Relaxed structures from a DFT study of the reaction O-H* + In(NMe2)3 → O-In(NMe2)2* + HNMe2 (first ligand exchange) on hydroxylated bixbyite In2O3(111), with 3.4 bridging OH per nm²

They can include metastable forms and reference structures, such as a clean host or a free molecule. Learned potentials proposed many of the starting structures, and made any amorphous part.

A slab (C6H30In49N3O78), relaxed in r2SCAN+rVV10 with the first 49 atoms held:
166
Lattice="14.3236 0 0 -7.1618 12.4046 0 0 0 27.5" pbc="T T F"
H 4.276 0.312 6.001
H 11.913 3.546 6
H 5.291 8.563 6
H 0.086 6.326 6.257
H -1.729 9.163 6.256
H 1.632 9.319 6.257
O 4.125 0.157 6.938
O 12.12 3.493 6.937
O 5.232 8.755 6.94
O -0.043 6.332 7.211
O 1.694 9.202 7.21
O -1.659 9.272 7.21
O 3.449 5.996 7.621
O -3.697 6.417 7.621
O 0.241 12.394 7.621
O 8.838 3.029 7.812
O 5.363 3.233 7.812
O 7.277 6.14 7.812
O 10.528 0.131 7.859
O 2.008 3.218 7.858
O 8.942 9.053 7.859
In -1.904 5.331 8.169
In 3.492 8.091 8.17
In -1.595 11.385 8.169
In 3.666 1.933 8.328
In 7.031 1.986 8.265
In 10.812 2.209 8.328
In 9.084 5.096 8.264
In 5.364 5.319 8.264
In 7 8.26 8.328
In -0.003 8.269 8.389
In 1.7 5.216 8.525
In -3.497 8.32 8.525
In 1.79 11.269 8.525
In 0.347 2.245 8.673
In -5.394 10.978 8.673
In 5.04 11.583 8.672
O 1.87 0.644 8.817
O 12.826 1.298 8.816
O 6.782 10.46 8.818
O -0.257 4.351 9.133
O 3.517 10.007 9.134
O -3.268 10.448 9.133
O 5.279 0.783 9.196
O 11.002 4.181 9.196
O 5.197 7.437 9.195
O -1.653 7.294 9.305
O 1.667 7.327 9.305
O -0.021 10.185 9.306
O 7.277 2.269 10.341
O 8.715 5.22 10.336
O 5.429 4.961 10.355
O 10.517 1.83 10.508
O 7.466 8.202 10.533
O 3.47 2.368 10.55
O 1.959 4.891 10.697
O -3.888 8.267 10.711
O 1.923 11.653 10.68
O 0.281 2.006 10.828
O -5.543 11.141 10.829
O 5.257 11.651 10.832
In 12.516 1.347 11.15
In 6.901 10.192 11.1
In 2.049 0.876 11.167
In 5.398 1.307 11.202
In 10.466 4.05 11.197
In 5.593 7.061 11.219
In -0.026 4.139 11.275
In -3.562 10.33 11.301
In 3.544 10.352 11.263
In 7.141 4.159 11.389
In 8.734 1.204 11.469
In 1.802 6.927 11.466
In 8.92 6.989 11.513
In -2.005 7.37 11.488
In 0.244 10.491 11.465
In 3.794 4.237 11.552
O -0.235 6.234 11.844
O 1.882 9.023 11.768
O -1.603 9.514 11.797
O 12.338 3.378 11.91
O 5.187 9.066 11.863
O -3.265 12.394 11.938
O 6.857 0.064 12.138
O 10.85 5.934 12.137
O 3.79 6.438 12.178
O 5.531 3.073 12.397
O 8.858 3.314 12.374
O 7.046 6.052 12.429
O 7.254 10.496 13.234
O 1.642 0.948 13.319
O 12.63 0.915 13.279
O 0.227 3.799 13.341
O 3.543 10.708 13.401
O 9.118 0.843 13.482
O -3.877 10.213 13.451
O 3.242 4.161 13.63
O 9.047 7.462 13.564
O -1.757 7.562 13.822
O 0.351 10.206 13.806
O 1.586 7.035 13.875
In 2.123 9.136 13.937
In 5.385 9.607 13.928
In -1.797 9.632 13.996
In -1.72 3.016 14.064
In -0.167 5.878 14.08
In -3.669 12.344 14.094
In 7.136 12.389 14.213
In -3.548 6.325 14.315
In 0.148 12.394 14.326
In 8.986 2.911 14.443
In 3.547 6.137 14.387
In 8.78 9.326 14.433
In 10.838 0.158 14.481
In 1.796 2.893 14.455
In 5.214 3.163 14.467
In 7.429 6.217 14.561
O -1.935 4.997 14.795
O 5.524 5.235 14.805
O 3.943 8.307 14.779
O -1.803 11.587 14.787
O 7.04 2.12 14.9
O 9.141 4.981 14.868
O 3.635 1.849 15.037
O 6.804 8.367 14.979
O 10.904 2.224 15.062
O 5.449 11.42 15.335
O -0.034 1.866 15.402
O -5.521 11.366 15.405
O 1.149 4.689 15.635
O -3.904 8.309 15.607
O 1.925 11.829 15.688
H 5.429 10.821 16.179
H -0.212 1.821 16.347
H 0.582 4.467 16.381
H -5.479 11.466 16.362
In 5.377 7.698 16.534
H -3.83 8.306 16.566
H 1.88 11.997 16.634
N 3.586 6.396 16.69
H 2.296 8.065 16.665
H 6.44 4.442 16.927
N 7.156 6.421 16.906
H 4.492 4.532 17.036
H 1.525 6.533 17.105
C 2.433 7.135 17.214
H 8.326 8.15 17.172
H 3.203 9.925 17.28
H 2.773 4.611 17.448
N 5.287 9.692 17.391
H 8.103 4.636 17.475
C 7.102 5.084 17.5
C 3.719 5.163 17.466
H 9.165 6.628 17.509
C 8.207 7.157 17.603
H 7.341 9.865 17.799
C 4.018 10.1 17.983
H 4.037 11.179 18.201
H 2.556 7.381 18.278
C 6.381 10.068 18.276
H 6.767 5.104 18.546
H 3.98 5.361 18.515
H 6.337 11.146 18.494
H 7.996 7.266 18.678
H 3.784 9.586 18.928
H 6.369 9.548 19.246

A slab (C6H30In49N3O78), relaxed in r2SCAN+rVV10 with the first 49 atoms held:
166
Lattice="14.3236 0 0 -7.1618 12.4046 0 0 0 27.5" pbc="T T F"
H 4.276 0.312 6.001
H 11.913 3.546 6
H 5.291 8.563 6
H 0.086 6.326 6.257
H -1.729 9.163 6.256
H 1.632 9.319 6.257
O 4.125 0.157 6.938
O 12.12 3.493 6.937
O 5.232 8.755 6.94
O -0.043 6.332 7.211
O 1.694 9.202 7.21
O -1.659 9.272 7.21
O 3.449 5.996 7.621
O -3.697 6.417 7.621
O 0.241 12.394 7.621
O 8.838 3.029 7.812
O 5.363 3.233 7.812
O 7.277 6.14 7.812
O 10.528 0.131 7.859
O 2.008 3.218 7.858
O 8.942 9.053 7.859
In -1.904 5.331 8.169
In 3.492 8.091 8.17
In -1.595 11.385 8.169
In 3.666 1.933 8.328
In 7.031 1.986 8.265
In 10.812 2.209 8.328
In 9.084 5.096 8.264
In 5.364 5.319 8.264
In 7 8.26 8.328
In -0.003 8.269 8.389
In 1.7 5.216 8.525
In -3.497 8.32 8.525
In 1.79 11.269 8.525
In 0.347 2.245 8.673
In -5.394 10.978 8.673
In 5.04 11.583 8.672
O 1.87 0.644 8.817
O 12.826 1.298 8.816
O 6.782 10.46 8.818
O -0.257 4.351 9.133
O 3.517 10.007 9.134
O -3.268 10.448 9.133
O 5.279 0.783 9.196
O 11.002 4.181 9.196
O 5.197 7.437 9.195
O -1.653 7.294 9.305
O 1.667 7.327 9.305
O -0.021 10.185 9.306
O 7.318 2.242 10.333
O 5.463 4.961 10.338
O 8.719 5.225 10.341
O 10.551 1.843 10.518
O 3.478 2.333 10.514
O 7.446 8.198 10.54
O 1.944 4.886 10.677
O -3.917 8.276 10.705
O 1.946 11.646 10.683
O 0.298 2.029 10.844
O -5.549 11.143 10.831
O 5.258 11.645 10.846
In 6.897 10.186 11.134
In 2.05 0.872 11.185
In 5.426 1.277 11.205
In 12.536 1.358 11.16
In 10.497 4.059 11.205
In 5.577 7.065 11.23
In 0.003 4.143 11.313
In -3.576 10.338 11.306
In 3.553 10.334 11.286
In 7.171 4.136 11.384
In 3.821 4.203 11.431
In 1.784 6.93 11.426
In 8.772 1.195 11.482
In 8.893 6.988 11.52
In -2.055 7.396 11.458
In 0.261 10.488 11.462
O -0.274 6.265 11.786
O 1.874 9.012 11.771
O -1.605 9.531 11.776
O -1.937 3.422 11.933
O 5.186 9.054 11.923
O -3.263 12.393 11.95
O 6.888 0.05 12.149
O 3.747 6.43 12.133
O 10.825 5.951 12.151
O 5.6 3.041 12.365
O 8.897 3.305 12.371
O 7.003 6.021 12.445
O 1.622 0.933 13.337
O 12.659 0.987 13.264
O 7.272 10.458 13.255
O 3.28 4 13.405
O 3.504 10.633 13.445
O 9.176 0.82 13.489
O 0.271 3.955 13.479
O -3.873 10.198 13.468
O 8.97 7.467 13.561
O -1.841 7.611 13.798
O 0.36 10.188 13.819
O 1.509 7.014 13.854
In -0.329 6.024 13.965
In 2.115 9.082 13.953
In 5.364 9.605 14.015
In -1.777 9.679 13.964
In -1.691 3.051 14.103
In -3.679 12.331 14.111
In 3.409 5.972 14.272
In -3.639 6.336 14.337
In 0.185 12.394 14.338
In 7.095 12.376 14.253
In 9.01 2.9 14.442
In 5.213 3.145 14.425
In 8.755 9.326 14.449
In 10.899 0.138 14.519
In 1.867 2.882 14.461
In 7.334 6.209 14.569
O -1.978 5.053 14.797
O 5.36 5.252 14.832
O -1.785 11.607 14.78
O 7.057 2.126 14.877
O 9.064 4.982 14.864
O 3.901 8.127 14.85
O 3.674 1.822 15.047
O 10.926 2.244 15.073
O 6.754 8.35 15.069
O 5.45 11.425 15.271
O 0.014 1.948 15.403
O -5.497 11.365 15.421
O -4.02 8.215 15.649
O 2.125 4.743 15.655
O 1.922 11.861 15.725
H -0.138 1.972 16.354
H -5.435 11.474 16.375
H 2.5 4.801 16.543
In 5.26 7.587 16.556
H 2.107 7.764 16.589
H -3.924 8.199 16.604
H 5.441 10.392 16.638
H 1.849 12.107 16.652
N 6.989 6.269 16.904
H 7.571 4.245 17.098
H 5.816 4.527 17.085
H 8.326 7.854 17.233
C 6.771 4.92 17.431
H 9.018 6.245 17.487
N 5.386 9.74 17.458
H 3.307 10.004 17.507
N 3.635 6.76 17.621
C 8.116 6.858 17.62
C 2.301 7.318 17.567
H 1.538 6.538 17.722
H 7.467 9.797 17.669
C 4.158 10.09 18.183
H 2.118 8.089 18.338
C 6.579 9.993 18.27
H 6.778 4.915 18.529
H 6.604 11.033 18.616
H 4.208 11.12 18.556
H 7.921 6.931 18.702
C 3.893 6.233 18.944
H 4.906 5.839 19.021
H 4.009 9.413 19.025
H 6.598 9.337 19.143
H 3.201 5.41 19.19
H 3.764 6.988 19.743

A slab (C6H30In49N3O78), relaxed in r2SCAN+rVV10 with the first 49 atoms held:
166
Lattice="14.3236 0 0 -7.1618 12.4046 0 0 0 27.5" pbc="T T F"
H 4.276 0.312 6.001
H 11.913 3.546 6
H 5.291 8.563 6
H 0.086 6.326 6.257
H -1.729 9.163 6.256
H 1.632 9.319 6.257
O 4.125 0.157 6.938
O 12.12 3.493 6.937
O 5.232 8.755 6.94
O -0.043 6.332 7.211
O 1.694 9.202 7.21
O -1.659 9.272 7.21
O 3.449 5.996 7.621
O -3.697 6.417 7.621
O 0.241 12.394 7.621
O 8.838 3.029 7.812
O 5.363 3.233 7.812
O 7.277 6.14 7.812
O 10.528 0.131 7.859
O 2.008 3.218 7.858
O 8.942 9.053 7.859
In -1.904 5.331 8.169
In 3.492 8.091 8.17
In -1.595 11.385 8.169
In 3.666 1.933 8.328
In 7.031 1.986 8.265
In 10.812 2.209 8.328
In 9.084 5.096 8.264
In 5.364 5.319 8.264
In 7 8.26 8.328
In -0.003 8.269 8.389
In 1.7 5.216 8.525
In -3.497 8.32 8.525
In 1.79 11.269 8.525
In 0.347 2.245 8.673
In -5.394 10.978 8.673
In 5.04 11.583 8.672
O 1.87 0.644 8.817
O 12.826 1.298 8.816
O 6.782 10.46 8.818
O -0.257 4.351 9.133
O 3.517 10.007 9.134
O -3.268 10.448 9.133
O 5.279 0.783 9.196
O 11.002 4.181 9.196
O 5.197 7.437 9.195
O -1.653 7.294 9.305
O 1.667 7.327 9.305
O -0.021 10.185 9.306
O 8.711 5.211 10.332
O 7.27 2.265 10.351
O 5.423 4.931 10.352
O 10.546 1.846 10.517
O 7.459 8.216 10.509
O 3.485 2.36 10.555
O 1.95 4.869 10.724
O -3.902 8.274 10.677
O 1.956 11.638 10.683
O 0.283 2.032 10.835
O -5.555 11.135 10.836
O 5.25 11.643 10.834
In 2.053 0.866 11.136
In 6.878 10.18 11.146
In 5.394 1.306 11.235
In 12.531 1.338 11.176
In 10.492 4.059 11.202
In 5.596 7.067 11.183
In -0.015 4.142 11.304
In -3.569 10.329 11.299
In 3.572 10.328 11.309
In 8.752 1.203 11.443
In 7.132 4.139 11.407
In 1.781 6.924 11.435
In 0.27 10.489 11.444
In 8.912 6.996 11.473
In -2.059 7.401 11.451
In 3.814 4.203 11.576
O -0.276 6.27 11.776
O 1.884 9.004 11.793
O -1.583 9.522 11.754
O -1.943 3.389 11.949
O 5.175 9.012 11.93
O -3.28 12.381 11.96
O 6.87 0.05 12.11
O 10.847 5.94 12.141
O 3.77 6.427 12.09
O 8.88 3.332 12.365
O 7.023 6.058 12.368
O 5.526 3.068 12.493
O 1.623 1.029 13.238
O 7.145 10.473 13.243
O 12.661 0.918 13.3
O 9.165 0.828 13.424
O -3.822 10.121 13.436
O 0.249 3.979 13.484
O 9.034 7.541 13.478
O 3.602 10.663 13.463
O 3.297 4.167 13.687
O -1.842 7.629 13.802
O 0.368 10.213 13.799
In -0.357 6.056 13.939
O 1.534 6.947 13.919
In -1.754 9.699 13.94
In 2.11 9.116 13.968
In -1.706 3.042 14.111
In 5.392 9.455 14.093
In -3.765 12.247 14.108
In 3.663 6.207 14.208
In -7.127 12.352 14.227
In 7.345 0.009 14.284
In -3.659 6.374 14.338
In 10.856 0.17 14.44
In 1.81 2.852 14.352
In 8.992 2.961 14.428
In 7.352 6.376 14.438
In 8.772 9.384 14.512
In 5.283 3.219 14.67
O 7.112 2.098 14.805
O -1.996 5.058 14.782
O 5.525 5.374 14.808
O 3.807 8.216 14.797
O -1.791 11.634 14.766
O 8.979 5.064 14.885
O 10.89 2.261 15.045
O 3.584 1.751 15.126
O 6.933 8.36 15.069
O -5.469 11.43 15.267
O -0.093 1.899 15.358
O 5.446 11.429 15.388
O -4.07 8.128 15.715
O 1.941 11.88 15.67
H -0.181 1.901 16.317
O 2.006 3.737 16.317
H 5.531 11.283 16.336
H 1.889 12.056 16.614
H -4.859 12.158 16.646
H -4.206 7.958 16.652
H 1.206 3.972 16.794
N 5.248 3.158 16.988
H -2.556 11.741 16.956
H 6.228 1.288 17.096
In 3.287 2.271 17.27
H 4.536 5.123 17.309
H 7.275 2.668 17.418
H 6.283 4.943 17.478
N 2.719 0.064 17.56
C 6.265 2.27 17.569
C 5.32 4.455 17.668
H -3.584 10.538 17.752
C -3.275 11.59 17.765
H 0.812 0.441 18.371
H -5.815 11.148 18.469
C -5.495 12.193 18.551
H 6.107 2.158 18.653
H -2.803 11.804 18.726
H 5.205 4.332 18.754
H 1.686 4.557 18.757
N 2.658 2.748 19.225
C 2.229 4.081 19.575
H -5.138 12.387 19.56
H 3.062 4.757 19.846
H 3.819 1.196 20.051
C 3.423 2.182 20.312
H 1.553 4.055 20.446
H 4.285 2.806 20.613
H 2.803 2.055 21.216

A slab (C6H30In49N3O78), relaxed in r2SCAN+rVV10 with the first 49 atoms held:
166
Lattice="14.3236 0 0 -7.1618 12.4046 0 0 0 27.5" pbc="T T F"
H 4.276 0.312 6.001
H 11.913 3.546 6
H 5.291 8.563 6
H 0.086 6.326 6.257
H -1.729 9.163 6.256
H 1.632 9.319 6.257
O 4.125 0.157 6.938
O 12.12 3.493 6.937
O 5.232 8.755 6.94
O -0.043 6.332 7.211
O 1.694 9.202 7.21
O -1.659 9.272 7.21
O 3.449 5.996 7.622
O -3.696 6.416 7.621
O 0.241 12.394 7.621
O 8.838 3.029 7.812
O 5.363 3.233 7.812
O 7.277 6.14 7.812
O 10.528 0.13 7.859
O 2.008 3.218 7.858
O 8.942 9.052 7.859
In -1.904 5.331 8.169
In 3.492 8.091 8.17
In -1.595 11.385 8.169
In 3.666 1.933 8.328
In 7.031 1.986 8.265
In 10.812 2.209 8.328
In 9.084 5.096 8.264
In 5.364 5.319 8.264
In 7 8.26 8.328
In -0.003 8.269 8.389
In 1.7 5.216 8.525
In -3.497 8.32 8.525
In 1.79 11.269 8.525
In 0.347 2.245 8.673
In -5.394 10.978 8.673
In 5.04 11.583 8.672
O 1.87 0.644 8.817
O 12.826 1.298 8.816
O 6.782 10.46 8.818
O -0.257 4.351 9.133
O 3.517 10.007 9.134
O -3.268 10.448 9.133
O 5.279 0.783 9.196
O 11.002 4.181 9.196
O 5.198 7.437 9.195
O -1.653 7.294 9.305
O 1.667 7.327 9.305
O -0.021 10.185 9.306
O 7.33 2.238 10.325
O 5.459 4.931 10.316
O 8.713 5.183 10.328
O 10.552 1.831 10.537
O 3.475 2.347 10.511
O 7.447 8.212 10.514
O 1.934 4.895 10.682
O -3.902 8.285 10.689
O 1.959 11.628 10.718
O 0.308 2.036 10.835
O -5.553 11.13 10.852
O 5.244 11.651 10.852
In 2.058 0.867 11.146
In 12.564 1.363 11.111
In 6.886 10.191 11.147
In 5.4 1.293 11.188
In 10.5 4.034 11.201
In 5.564 7.062 11.196
In 0.008 4.162 11.303
In -3.556 10.323 11.347
In 3.555 10.311 11.333
In 7.159 4.112 11.366
In 3.812 4.224 11.432
In 8.904 6.977 11.424
In 8.766 1.179 11.488
In 1.785 6.955 11.47
In -2.06 7.418 11.475
In 0.261 10.462 11.511
O -0.286 6.274 11.77
O -1.603 9.539 11.85
O -1.92 3.397 11.925
O 1.89 9.035 11.871
O 5.198 9.046 11.908
O -3.275 12.385 11.93
O 6.886 0.078 12.081
O 10.832 5.913 12.103
O 3.758 6.408 12.084
O 5.593 3.03 12.371
O 8.897 3.27 12.38
O 6.978 6.009 12.365
O 12.745 0.979 13.236
O 1.655 1.003 13.292
O 7.179 10.488 13.303
O 3.325 4.071 13.432
O 8.994 7.474 13.411
O 0.282 3.979 13.479
O -3.88 10.183 13.537
O 9.125 0.77 13.564
O 3.64 10.668 13.557
O 1.483 6.975 13.849
O -1.928 7.591 13.771
In -0.372 6.061 13.942
O 0.351 10.277 13.872
In -1.646 3.089 14.083
In 2.094 9.081 14.143
In 5.403 9.384 14.057
In -3.718 12.374 14.087
In 0.047 0.006 14.21
In 7.183 0.103 14.225
In -1.768 9.672 14.159
In 11.01 0.243 14.251
In 3.513 6.033 14.283
In 10.628 6.319 14.28
In 5.209 3.185 14.441
In 7.271 6.283 14.429
In 8.75 9.273 14.441
In 1.894 2.963 14.469
In 8.974 2.956 14.458
O 3.913 8.056 14.614
O -1.856 11.742 14.709
O -2.011 5.049 14.778
O 7.044 2.202 14.879
O 8.952 5.039 14.881
O 5.472 5.233 14.897
O 10.93 2.254 14.977
O 3.65 1.872 15.059
O 6.932 8.298 15.052
O 0.032 1.972 15.385
O -5.501 11.42 15.406
O 5.507 11.603 15.39
O 2.214 4.775 15.723
O -4.328 7.94 15.757
O 0.888 12.212 16.214
H -0.109 1.993 16.337
H -0.668 7.484 16.348
N 2 9.26 16.435
H -5.428 11.553 16.357
H 5.54 11.571 16.351
H 9.506 7.581 16.505
N -1.548 9.401 16.454
H 2.554 4.647 16.613
H 1.373 7.231 16.578
H 3.118 11.049 16.588
H 7.727 0.581 16.693
H -2.393 7.481 16.739
H 4.081 9.542 16.677
H 3.072 7.514 16.939
C -1.45 8.002 16.906
H -2.664 11.133 16.878
H -3.584 9.606 16.993
C 3.14 10.024 16.965
C 2.063 7.925 17.055
In 0.261 10.392 17.052
C -2.627 10.091 17.198
H -1.199 7.927 17.973
H 1.838 7.972 18.131
H 3.107 10.073 18.063
H -2.447 10.065 18.28
H 8.806 0.039 18.77
N 0.274 10.874 19.063
C 1.26 11.802 19.566
H -0.945 9.299 19.742
H 2.129 11.299 20.031
C -0.185 9.992 20.108
H 7.991 0.053 20.34
H 0.626 9.387 20.554
H -0.639 10.562 20.935

A slab (C4H23In49N2O78), relaxed in r2SCAN+rVV10 with the first 49 atoms held:
156
Lattice="14.3236 0 0 -7.1618 12.4046 0 0 0 27.5" pbc="T T F"
H 4.276 0.312 6.001
H 11.913 3.546 6
H 5.291 8.563 6
H 0.086 6.326 6.257
H -1.729 9.163 6.256
H 1.632 9.319 6.257
O 4.125 0.157 6.938
O 12.12 3.493 6.937
O 5.232 8.755 6.94
O -0.043 6.332 7.211
O 1.694 9.202 7.21
O -1.659 9.272 7.21
O 3.449 5.996 7.621
O -3.697 6.417 7.621
O 0.241 12.394 7.621
O 8.838 3.029 7.812
O 5.363 3.233 7.812
O 7.277 6.14 7.812
O 10.528 0.131 7.859
O 2.008 3.218 7.858
O 8.942 9.053 7.859
In -1.904 5.331 8.169
In 3.492 8.091 8.17
In -1.595 11.385 8.169
In 3.666 1.933 8.328
In 7.031 1.986 8.265
In 10.812 2.209 8.328
In 9.084 5.096 8.264
In 5.364 5.319 8.264
In 7 8.26 8.328
In -0.003 8.269 8.389
In 1.7 5.216 8.525
In -3.497 8.32 8.525
In 1.79 11.269 8.525
In 0.347 2.245 8.673
In -5.394 10.978 8.673
In 5.04 11.583 8.672
O 1.87 0.644 8.817
O 12.826 1.298 8.816
O 6.782 10.46 8.818
O -0.257 4.351 9.133
O 3.517 10.007 9.134
O -3.268 10.448 9.133
O 5.279 0.783 9.196
O 11.002 4.181 9.196
O 5.197 7.437 9.195
O -1.653 7.294 9.305
O 1.667 7.327 9.305
O -0.021 10.185 9.306
O 7.322 2.228 10.34
O 5.441 4.941 10.331
O 8.723 5.187 10.34
O 10.537 1.834 10.546
O 3.477 2.354 10.522
O 7.449 8.205 10.524
O 1.943 4.89 10.684
O -3.901 8.275 10.693
O 1.957 11.652 10.711
O 0.3 2.03 10.835
O -5.55 11.138 10.832
O 5.26 11.645 10.839
In 12.546 1.357 11.138
In 2.056 0.87 11.161
In 5.388 1.312 11.186
In 10.501 4.034 11.213
In 5.561 7.078 11.214
In 6.894 10.18 11.168
In 0.004 4.149 11.306
In -3.577 10.334 11.312
In 3.58 10.333 11.318
In 7.154 4.12 11.364
In 0.267 10.48 11.439
In 8.768 1.183 11.534
In 3.807 4.228 11.477
In 1.781 6.931 11.454
In 8.903 6.978 11.466
In -2.061 7.387 11.46
O -0.29 6.266 11.77
O 1.865 9.036 11.78
O -1.588 9.537 11.789
O -1.922 3.4 11.929
O -3.257 12.386 11.946
O 5.192 9.047 11.966
O 6.856 0.055 12.085
O 10.835 5.918 12.134
O 3.757 6.431 12.134
O 5.592 3.041 12.391
O 8.881 3.256 12.389
O 6.993 6.017 12.374
O 12.652 0.956 13.242
O 1.646 0.975 13.284
O 7.248 10.467 13.27
O 0.285 3.983 13.466
O 3.299 4.077 13.478
O 9.025 7.469 13.468
O -3.875 10.18 13.47
O 3.56 10.676 13.485
O 9.051 0.734 13.654
O 1.486 7.003 13.805
O -1.863 7.62 13.794
In 2.103 9.093 13.948
O 0.367 10.264 13.912
In -0.341 6.04 13.957
In -1.785 9.676 13.967
In -1.64 3.064 14.102
In 5.382 9.476 14.147
In -3.74 12.34 14.105
In 7.109 0.082 14.202
In 7.157 12.399 14.198
In 3.486 6.074 14.338
In 10.653 6.336 14.333
In 10.964 0.193 14.398
In 7.27 6.297 14.448
In 1.849 2.925 14.498
In 8.937 2.961 14.47
In 5.17 3.195 14.458
In 8.752 9.292 14.456
O -1.994 5.066 14.783
O 3.79 8.166 14.771
O -1.858 11.611 14.786
O 6.999 2.136 14.897
O 10.887 2.321 14.939
O 8.938 5.045 14.895
O 5.451 5.253 14.894
O 3.649 1.836 15.043
O 6.916 8.298 15.038
O -0.013 1.943 15.337
O 5.579 11.403 15.301
O -5.453 11.402 15.387
O 2.157 4.804 15.692
O -4.086 8.13 15.685
H -0.341 1.701 16.3
H -5.397 11.521 16.341
O 3.218 12.215 16.495
H 2.266 4.807 16.647
H -4.214 8 16.629
H 9.977 0.615 16.84
H 5.343 8.74 17.14
H 11.68 2.502 17.193
In 5.175 11.808 17.301
N 13.314 1.261 17.672
H -1.271 3.339 17.92
C 12.459 2.414 17.955
C 5.168 8.922 18.202
H 4.109 8.709 18.422
H 0.683 0.287 18.478
C 0.077 1.182 18.644
H 0.736 2.058 18.553
N 5.576 10.263 18.584
H 5.767 8.184 18.757
H 11.992 2.364 18.949
H -0.278 1.153 19.684
C 5.395 10.487 20.003
H 4.355 10.354 20.346
H 5.714 11.495 20.284
H 6.009 9.777 20.576

A slab (C4H23In49N2O78), relaxed in r2SCAN+rVV10 with the first 49 atoms held:
156
Lattice="14.3236 0 0 -7.1618 12.4046 0 0 0 27.5" pbc="T T F"
H 4.276 0.312 6.001
H 11.913 3.546 6
H 5.291 8.563 6
H 0.086 6.326 6.257
H -1.729 9.163 6.256
H 1.632 9.319 6.257
O 4.125 0.157 6.938
O 12.12 3.493 6.937
O 5.232 8.755 6.94
O -0.043 6.332 7.211
O 1.694 9.202 7.21
O -1.659 9.272 7.21
O 3.449 5.996 7.621
O -3.697 6.417 7.621
O 0.241 12.394 7.621
O 8.838 3.029 7.812
O 5.363 3.233 7.812
O 7.277 6.14 7.812
O 10.528 0.131 7.859
O 2.008 3.218 7.858
O 8.942 9.053 7.859
In -1.904 5.331 8.169
In 3.492 8.091 8.17
In -1.595 11.385 8.169
In 3.666 1.933 8.328
In 7.031 1.986 8.265
In 10.812 2.209 8.328
In 9.084 5.096 8.264
In 5.364 5.319 8.264
In 7 8.26 8.328
In -0.003 8.269 8.389
In 1.7 5.216 8.525
In -3.497 8.32 8.525
In 1.79 11.269 8.525
In 0.347 2.245 8.673
In -5.394 10.978 8.673
In 5.04 11.583 8.672
O 1.87 0.644 8.817
O 12.826 1.298 8.816
O 6.782 10.46 8.818
O -0.257 4.351 9.133
O 3.517 10.007 9.134
O -3.268 10.448 9.133
O 5.279 0.783 9.196
O 11.002 4.181 9.196
O 5.197 7.437 9.195
O -1.653 7.294 9.305
O 1.667 7.327 9.305
O -0.021 10.185 9.306
O 7.322 2.228 10.34
O 5.442 4.941 10.331
O 8.723 5.186 10.34
O 10.537 1.834 10.546
O 3.477 2.354 10.522
O 7.449 8.205 10.524
O 1.943 4.89 10.684
O -3.901 8.275 10.693
O 1.957 11.652 10.711
O 0.3 2.03 10.835
O -5.55 11.138 10.832
O 5.26 11.645 10.839
In 12.546 1.356 11.138
In 2.055 0.87 11.162
In 5.388 1.312 11.186
In 10.501 4.033 11.213
In 5.562 7.078 11.214
In 6.894 10.18 11.168
In 0.004 4.149 11.306
In -3.577 10.334 11.312
In 3.579 10.333 11.317
In 7.154 4.12 11.365
In 0.267 10.48 11.439
In 8.768 1.183 11.534
In 3.807 4.228 11.477
In 1.781 6.931 11.454
In 8.903 6.978 11.466
In -2.061 7.387 11.46
O -0.29 6.265 11.77
O 1.865 9.036 11.78
O -1.588 9.537 11.789
O -1.922 3.4 11.929
O -3.257 12.386 11.947
O 5.192 9.047 11.965
O 6.856 0.054 12.085
O 10.835 5.918 12.134
O 3.757 6.431 12.134
O 5.592 3.041 12.391
O 8.881 3.255 12.39
O 6.993 6.017 12.373
O 12.653 0.956 13.242
O 1.646 0.975 13.284
O 7.248 10.467 13.269
O 0.285 3.982 13.467
O 3.299 4.077 13.478
O 9.025 7.468 13.468
O -3.875 10.18 13.47
O 3.56 10.676 13.484
O 9.051 0.734 13.655
O 1.486 7.003 13.805
O -1.863 7.62 13.794
In 2.103 9.094 13.949
O 0.367 10.264 13.912
In -0.341 6.039 13.957
In -1.786 9.676 13.968
In -1.64 3.063 14.102
In 5.382 9.476 14.146
In -3.74 12.34 14.106
In 7.109 0.082 14.202
In 7.157 12.398 14.198
In 3.487 6.074 14.337
In 10.653 6.335 14.332
In 10.964 0.193 14.399
In 7.27 6.296 14.448
In 1.85 2.925 14.499
In 8.937 2.961 14.471
In 5.171 3.196 14.458
In 8.753 9.292 14.456
O -1.995 5.065 14.783
O 3.79 8.166 14.771
O -1.859 11.611 14.786
O 6.999 2.136 14.897
O 10.887 2.319 14.94
O 8.938 5.044 14.896
O 5.451 5.253 14.895
O 3.648 1.836 15.044
O 6.916 8.297 15.036
O -0.014 1.943 15.338
O 5.579 11.403 15.3
O -5.453 11.401 15.387
O 2.157 4.805 15.693
O -4.086 8.13 15.684
H -0.342 1.703 16.299
H -5.4 11.518 16.342
O 3.217 12.201 16.492
H 2.267 4.806 16.648
H -4.21 8.001 16.629
H 9.96 0.589 16.846
H 5.371 8.743 17.112
H 11.666 2.493 17.196
In 5.175 11.805 17.302
N 13.306 1.259 17.676
H -1.289 3.337 17.921
C 12.445 2.41 17.957
C 5.214 8.908 18.179
H 4.164 8.664 18.416
H 0.678 0.293 18.482
H 0.719 2.063 18.567
N 5.593 10.254 18.57
C 0.066 1.183 18.651
H 5.842 8.179 18.712
H 11.979 2.36 18.952
H -0.293 1.145 19.69
C 5.431 10.458 19.995
H 5.718 11.473 20.28
H 4.402 10.285 20.353
H 6.08 9.764 20.549
